Relaxed structures: P21/c PrCuS2(001) on P3221 SiO2(01-11)

2 cells of PrCuS2(001) on 3 of SiO2(01-11), with [1-10] along [10-1-1]; the film is strained by +4.7% and +1.3% in the plane and −2.3% along its normal. The learned potential PET-MAD placed the film on the substrate, for up to three pairs of terminations. DFT then relaxed up to 6 Å on each side of the interface, with the rest of the substrate held and the rest of the film rigid, and the same atoms of each slab alone.

The interface (28 Cu, 108 O, 28 Pr, 56 S and 54 Si atoms), relaxed in r2SCAN+rVV10:
274
Lattice="7.311 6.8404 0 -7.311 6.8404 0 0 0 57.6" pbc="T T F"
O -1.329 5.478 7.166
O 3.545 5.478 7.166
O 1.108 12.318 7.166
O -3.066 3.472 7.965
O 1.808 3.472 7.965
O -0.629 10.313 7.965
Si -2.143 4.816 8.28
Si 2.731 4.816 8.28
Si 0.294 11.656 8.28
O -0.113 1.616 8.43
O -2.55 8.456 8.43
O 2.324 8.456 8.43
Si 1.31 2.265 8.85
Si -1.127 9.106 8.85
Si 3.747 9.106 8.85
O -5.008 7.83 8.979
O -0.134 7.83 8.979
O 4.74 7.83 8.979
O -3.228 5.864 9.069
O 1.646 5.864 9.069
Si -3.504 7.403 9.135
Si 1.37 7.403 9.135
Si 6.244 7.403 9.135
O -0.791 12.705 9.069
O -1.294 4.306 9.638
O 3.58 4.306 9.638
O 1.143 11.146 9.638
O 1.1 2.708 10.411
O -1.337 9.549 10.411
O 3.537 9.549 10.411
O -0.722 0.84 11.081
O -3.159 7.68 11.081
O 1.715 7.68 11.081
Si -1.28 4.703 11.169
Si 3.594 4.703 11.169
Si 1.157 11.543 11.169
O -5.162 5.973 11.453
O -0.288 5.973 11.453
O 4.586 5.973 11.453
Si 0.173 2.236 11.603
Si -2.264 9.077 11.603
Si 2.61 9.077 11.603
O -2.695 5.136 11.804
O 2.179 5.136 11.804
O -0.258 11.976 11.804
O -0.857 3.386 12.032
Si -3.714 6.329 12.023
Si 1.16 6.329 12.023
Si 6.034 6.329 12.023
O -3.294 10.226 12.032
O 1.58 10.226 12.032
O 1.107 1.922 12.858
O -1.33 8.762 12.858
O 3.544 8.762 12.858
O -3.767 6.646 13.599
O 1.107 6.646 13.599
O 5.981 6.646 13.599
Si 1.132 2.183 14.454
Si -1.305 9.024 14.454
Si 3.569 9.024 14.454
O -0.762 5.115 14.602
O 4.112 5.115 14.602
O 1.675 11.955 14.602
O -2.782 3.445 14.774
O 2.092 3.444 14.774
O -0.345 10.285 14.774
Si -4.701 6.402 14.89
Si 0.173 6.402 14.89
Si 5.047 6.402 14.89
O -0.345 2.519 15.005
O -2.782 9.36 15.005
O 2.092 9.36 15.005
O -5.636 7.689 15.177
O -0.762 7.689 15.177
O 4.112 7.689 15.177
Si -1.305 3.78 15.325
Si 3.569 3.78 15.325
Si 1.132 10.621 15.325
O -3.767 6.158 16.18
O 1.107 6.158 16.18
O 5.981 6.158 16.18
O -1.33 4.042 16.921
O 3.544 4.042 16.921
O 1.107 10.882 16.921
Si -3.742 6.419 17.776
Si 1.132 6.419 17.776
Si 6.006 6.419 17.776
O 1.675 2.51 17.924
O -0.762 9.351 17.924
O 4.112 9.351 17.924
O -0.345 0.84 18.096
O -2.782 7.68 18.096
O 2.092 7.68 18.096
Si -2.264 3.797 18.211
Si 2.61 3.797 18.211
Si 0.173 10.638 18.211
O -5.219 6.755 18.326
O -0.345 6.755 18.326
O 4.529 6.755 18.326
O -3.199 5.085 18.498
O 1.675 5.085 18.498
O -0.762 11.925 18.498
Si 1.132 1.176 18.646
Si -1.305 8.016 18.646
Si 3.569 8.016 18.646
O -1.33 3.553 19.502
O 3.544 3.553 19.502
O 1.107 10.393 19.502
O 1.107 1.437 20.242
O -1.33 8.277 20.242
O 3.544 8.277 20.242
Si 3.598 3.799 21.103
Si -1.315 3.867 21.079
Si 1.186 10.642 21.103
O -3.101 6.712 21.231
O 1.575 6.745 21.194
O 6.536 6.752 21.257
O -0.284 5.033 21.374
O 4.594 5.028 21.41
O -5.17 5.078 21.374
Si 0.238 1.111 21.539
Si 2.587 7.964 21.503
Si -2.225 8.036 21.562
O -2.777 4.132 21.656
O 2.129 4.165 21.655
O -0.283 10.988 21.662
O -3.22 9.283 21.809
O 1.757 9.313 21.83
O -0.79 2.475 22.025
Si -3.723 5.435 21.993
Si 1.163 5.41 22.009
Si -1.267 12.221 22.01
O 3.52 7.445 22.709
O -6.031 7.748 22.712
O -1.281 7.885 22.855
O -3.743 5.767 23.548
O 1.116 5.613 23.61
O 6.076 5.701 23.576
Si -1.205 2.729 23.828
O -1.02 4.29 23.928
O 4.609 9.202 24.162
Si 3.663 7.877 24.263
Si -6.003 8.052 24.315
O 4.189 4.215 24.536
Si -1.196 8.089 24.475
O 1.812 10.986 24.502
O -0.219 1.738 24.59
O 2.273 2.458 24.567
Si -0.007 5.291 24.781
O 2.236 8.324 24.812
O -0.15 9.269 24.841
Si -4.583 5.458 24.928
Si 5.241 5.397 24.958
O -5.651 6.717 25.088
O -0.739 6.689 25.111
O -2.628 8.5 25.083
O 4.335 6.754 25.179
Si 1.376 9.629 25.259
Si -3.66 9.736 25.302
O 0.378 4.518 26.1
O -3.664 5.313 26.18
O -1.157 11.872 26.186
S 3.371 3.277 27.34
S 1.75 9.886 27.313
Cu -4.73 5.358 27.843
Pr -0.236 4.281 28.272
Pr -0.564 11.225 28.255
S -6.369 6.759 28.648
Cu 2.663 5.131 28.672
S 0.949 6.71 28.704
S -2.593 5.66 29.102
S 4.655 5.963 29.23
Pr -3.973 8.074 29.318
Pr 3.16 8.32 29.375
Cu -1.001 7.048 30.044
Cu 6.372 7.163 30.147
S -1.579 2.522 30.217
S -1.56 9.309 30.264
S 1.77 3.631 30.371
S 1.73 10.543 30.498
Cu -6.078 5.989 30.84
Cu 1.202 5.996 30.92
Pr -3.148 4.598 31.761
Pr 4.159 4.59 31.754
S -4.44 7.25 32.022
S 2.857 7.262 32.029
Pr 0.447 2.037 32.447
S -0.756 6.215 32.357
S 6.553 6.222 32.362
Pr 0.447 8.893 32.465
Cu -2.415 7.488 33.4
Cu 4.896 7.488 33.4
S -1.933 2.929 33.761
S 2.113 4.167 33.821
S -1.933 9.769 33.761
S 2.113 11.007 33.821
Cu -4.714 6.442 34.189
Cu 2.597 6.442 34.189
Pr -0.293 5.072 35.094
Pr -0.293 11.912 35.094
S -6.356 7.732 35.276
S 0.955 7.732 35.276
S -2.686 6.695 35.626
S 4.625 6.695 35.626
Pr -3.961 9.341 35.812
Pr 3.35 9.341 35.812
Cu -1.043 1.16 36.707
Cu -1.043 8 36.707
S -1.569 3.424 37.08
S 1.756 4.663 37.139
S -1.569 10.265 37.08
S 1.756 11.503 37.139
Cu -6.089 6.929 37.516
Cu 1.222 6.929 37.516
Pr -3.167 5.59 38.409
Pr 4.144 5.59 38.409
S -4.44 8.236 38.602
S 2.871 8.236 38.602
S -0.77 7.2 38.946
S 6.541 7.2 38.946
Pr 0.478 3.01 39.128
Pr 0.478 9.851 39.128
Cu -2.415 8.481 40.038
Cu 4.896 8.481 40.038
S -1.933 3.922 40.399
S -1.933 10.762 40.399
S -5.198 5.16 40.459
S 2.113 5.16 40.459
Cu -4.714 7.435 40.827
Cu 2.597 7.435 40.827
Pr -0.293 6.065 41.732
Pr -0.293 12.905 41.732
S 0.955 1.885 41.914
S 0.955 8.725 41.914
S -2.686 7.688 42.264
S 4.625 7.688 42.264
Pr 3.35 3.493 42.45
Pr 3.35 10.334 42.45
Cu -1.043 2.153 43.345
Cu -1.043 8.993 43.345
S -1.569 4.417 43.718
S -1.569 11.258 43.718
S -5.555 5.656 43.777
S 1.756 5.656 43.777
Cu -6.089 7.922 44.154
Cu 1.222 7.922 44.154
Pr -3.192 6.598 45.043
Pr 4.119 6.598 45.043
S -4.441 9.206 45.221
S 2.87 9.206 45.221
S -0.78 1.341 45.574
S -0.78 8.182 45.574
Pr 0.531 3.978 45.812
Pr 0.531 10.818 45.812
Cu -2.413 2.626 46.659
Cu -2.413 9.467 46.659
S -1.917 4.928 47.005
S -1.917 11.769 47.005
S -5.283 6.166 47.315
S 2.028 6.166 47.315
Cu -4.681 8.404 47.448
Cu 2.63 8.404 47.448
Pr -0.478 7.147 48.445
Pr 6.833 7.147 48.445
S 1.073 2.814 48.626
S 1.073 9.654 48.626
Cu -0.982 3.665 48.878
S -2.75 8.772 48.861
S 4.561 8.772 48.861
Cu -0.982 10.505 48.878
Pr -3.812 4.504 49.083
Pr 3.499 4.504 49.083
S -1.481 5.333 50.371
S -1.481 12.173 50.371

The strained slab of P21/c PrCuS2(001) alone (28 Cu, 28 Pr and 56 S atoms), relaxed in r2SCAN+rVV10:
112
Lattice="7.311 6.8404 0 -7.311 6.8404 0 0 0 38.4" pbc="T T F"
S 2.254 3.097 7.669
S 2.254 9.938 7.669
Pr -0.039 3.96 8.934
Cu -4.536 4.917 8.924
Cu 2.775 4.917 8.924
Pr -0.039 10.8 8.934
S -6.332 6.539 9.133
S 0.979 6.539 9.133
S -2.499 5.66 9.383
S 4.812 5.66 9.383
Pr -4.074 8.159 9.621
Pr 3.237 8.159 9.621
Cu -0.953 6.923 10.544
Cu 6.358 6.923 10.544
S -1.561 2.325 10.694
S -1.561 9.166 10.694
S 1.774 3.513 11.025
S 1.774 10.354 11.025
Cu -5.983 5.853 11.313
Cu 1.328 5.853 11.313
Pr -3.061 4.494 12.143
Pr 4.25 4.494 12.143
S -4.365 7.127 12.412
S 2.946 7.127 12.412
S -0.716 6.086 12.78
S -0.716 12.926 12.78
Pr 0.509 1.861 12.954
Pr 0.509 8.702 12.954
Cu -2.354 7.375 13.832
Cu 4.957 7.375 13.832
S -1.872 2.816 14.192
S -1.872 9.656 14.192
S 2.174 4.053 14.252
S 2.174 10.894 14.252
Cu -4.653 6.329 14.621
Cu 2.658 6.329 14.621
Pr -0.232 4.958 15.526
Pr -0.232 11.799 15.526
S -6.295 7.619 15.707
S 1.016 7.619 15.707
S -2.625 6.582 16.058
S 4.686 6.581 16.058
Pr -3.899 9.227 16.243
Pr 3.412 9.227 16.243
Cu -0.981 1.047 17.139
Cu -0.981 7.887 17.139
S -1.507 3.311 17.512
S -1.507 10.151 17.512
S 1.817 4.55 17.571
S 1.817 11.39 17.571
Cu -6.027 6.816 17.947
Cu 1.284 6.815 17.947
Pr -3.106 5.476 18.84
Pr 4.205 5.476 18.84
S -4.378 8.123 19.033
S 2.933 8.123 19.033
S -0.709 7.087 19.378
S 6.602 7.087 19.378
Pr 0.539 2.897 19.559
Pr 0.539 9.738 19.559
Cu -2.354 8.368 20.47
Cu 4.957 8.368 20.47
S -1.872 3.809 20.83
S -1.872 10.649 20.83
S -5.137 5.046 20.89
S 2.174 5.046 20.89
Cu -4.653 7.322 21.259
Cu 2.658 7.322 21.259
Pr -0.232 5.952 22.164
Pr -0.232 12.792 22.164
S 1.016 1.771 22.345
S 1.016 8.612 22.345
S -2.625 7.575 22.696
S 4.686 7.575 22.696
Pr 3.412 3.38 22.881
Pr 3.412 10.22 22.881
Cu -0.981 2.04 23.777
Cu -0.981 8.88 23.777
S -1.507 4.304 24.15
S -1.507 11.145 24.15
S -5.494 5.543 24.209
S 1.817 5.543 24.209
Cu -6.027 7.809 24.585
Cu 1.284 7.809 24.585
Pr -3.131 6.484 25.474
Pr 4.18 6.484 25.474
S -4.38 9.092 25.653
S 2.931 9.092 25.653
S -0.718 1.228 26.006
S -0.718 8.068 26.006
Pr 0.592 3.865 26.244
Pr 0.592 10.705 26.244
Cu -2.351 2.513 27.091
Cu -2.351 9.353 27.091
S -1.855 4.815 27.436
S -1.855 11.655 27.436
S -5.221 6.052 27.746
S 2.09 6.052 27.746
Cu -4.62 8.291 27.879
Cu 2.691 8.291 27.879
Pr -0.416 7.033 28.876
Pr 6.895 7.033 28.876
S 1.134 2.701 29.058
S 1.134 9.541 29.058
Cu -0.92 3.552 29.31
S -2.688 8.659 29.292
S 4.622 8.659 29.292
Cu -0.92 10.392 29.31
Pr -3.751 4.391 29.515
Pr 3.56 4.391 29.515
S -1.42 5.219 30.802
S -1.42 12.06 30.802
